Relaxed surfaces of ZrAgH (P4/nmm)

Miller indices refer to the conventional cell with roughly a = 3.3 Å, c = 7.9 Å. A slab's termination, or an adsorbate's site, needn't be the most stable one. Unless it was free, the lattice is the bulk crystal's, which may come from another functional.

A (001) slab (2 Ag, 2 H and 2 Zr atoms), relaxed in RPBE:
6
Lattice="3.2638 0 0 0 3.2638 0 0 0 21.5262" pbc="T T F"
Ag 2.448 2.448 7.474
Zr 0.816 0.816 9.428
H 2.448 0.816 10.763
H 0.816 2.448 10.763
Zr 2.448 2.448 12.098
Ag 0.816 0.816 14.052

A (001) slab with H added as an adsorbate (8 Ag, 9 H and 8 Zr atoms), relaxed in RPBE with the first 16 atoms held:
25
Lattice="6.5277 0 0 0 6.5277 0 0 0 21.5262" pbc="T T F"
Ag 2.448 2.448 6.224
Ag 5.712 2.448 6.224
Ag 2.448 5.712 6.224
Ag 5.712 5.712 6.224
Zr 0.816 0.816 8.178
Zr 4.08 0.816 8.178
Zr 0.816 4.08 8.178
Zr 4.08 4.08 8.178
H 2.448 0.816 9.513
H 5.712 0.816 9.513
H 0.816 2.448 9.513
H 4.08 2.448 9.513
H 2.448 4.08 9.513
H 5.712 4.08 9.513
H 0.816 5.712 9.513
H 4.08 5.712 9.513
Zr 5.712 2.451 10.82
Zr 5.712 5.709 10.82
Zr 2.448 2.404 10.877
Zr 2.448 5.756 10.877
H 2.448 0.816 12.141
Ag 0.81 4.08 12.79
Ag 4.086 4.08 12.79
Ag 0.582 0.816 12.891
Ag 4.314 0.816 12.891

A (001) slab with H added as an adsorbate (8 Ag, 9 H and 8 Zr atoms), relaxed in RPBE with the first 16 atoms held:
25
Lattice="6.5277 0 0 0 6.5277 0 0 0 21.5262" pbc="T T F"
Ag 2.448 2.448 6.224
Ag 5.712 2.448 6.224
Ag 2.448 5.712 6.224
Ag 5.712 5.712 6.224
Zr 0.816 0.816 8.178
Zr 4.08 0.816 8.178
Zr 0.816 4.08 8.178
Zr 4.08 4.08 8.178
H 2.448 0.816 9.513
H 5.712 0.816 9.513
H 0.816 2.448 9.513
H 4.08 2.448 9.513
H 2.448 4.08 9.513
H 5.712 4.08 9.513
H 0.816 5.712 9.513
H 4.08 5.712 9.513
Zr 2.458 2.448 10.821
Zr 5.706 5.712 10.819
Zr 2.442 5.712 10.859
Zr 5.712 2.448 10.954
Ag 0.831 0.785 12.793
Ag 4.032 0.783 12.804
Ag 0.831 4.111 12.793
Ag 4.032 4.113 12.804
H 6.014 2.448 13.036

A (001) slab with N added as an adsorbate (8 Ag, 8 H, 1 N and 8 Zr atoms), relaxed in RPBE with the first 16 atoms held:
25
Lattice="6.5277 0 0 0 6.5277 0 0 0 21.5262" pbc="T T F"
Ag 2.448 2.448 6.224
Ag 5.712 2.448 6.224
Ag 2.448 5.712 6.224
Ag 5.712 5.712 6.224
Zr 0.816 0.816 8.178
Zr 4.08 0.816 8.178
Zr 0.816 4.08 8.178
Zr 4.08 4.08 8.178
H 2.448 0.816 9.513
H 5.712 0.816 9.513
H 0.816 2.448 9.513
H 4.08 2.448 9.513
H 2.448 4.08 9.513
H 5.712 4.08 9.513
H 0.816 5.712 9.513
H 4.08 5.712 9.513
Zr 2.455 2.448 10.829
Zr 5.705 2.448 10.829
Zr 2.396 5.712 10.943
Zr 5.764 5.712 10.943
N 0.816 5.712 12.22
Ag 4.08 0.925 12.813
Ag 4.08 3.97 12.813
Ag 0.816 1.154 12.999
Ag 0.816 3.742 12.999

A (001) slab (8 Ag, 8 H and 8 Zr atoms), relaxed in RPBE with the first 16 atoms held:
24
Lattice="6.5277 0 0 0 6.5277 0 0 0 21.5262" pbc="T T F"
Ag 2.448 2.448 6.224
Ag 5.712 2.448 6.224
Ag 2.448 5.712 6.224
Ag 5.712 5.712 6.224
Zr 0.816 0.816 8.178
Zr 4.08 0.816 8.178
Zr 0.816 4.08 8.178
Zr 4.08 4.08 8.178
H 2.448 0.816 9.513
H 5.712 0.816 9.513
H 0.816 2.448 9.513
H 4.08 2.448 9.513
H 2.448 4.08 9.513
H 5.712 4.08 9.513
H 0.816 5.712 9.513
H 4.08 5.712 9.513
Zr 2.448 2.448 10.849
Zr 5.712 2.448 10.849
Zr 2.448 5.712 10.849
Zr 5.712 5.712 10.849
Ag 0.816 0.817 12.809
Ag 4.08 0.816 12.808
Ag 0.816 4.079 12.809
Ag 4.08 4.079 12.808
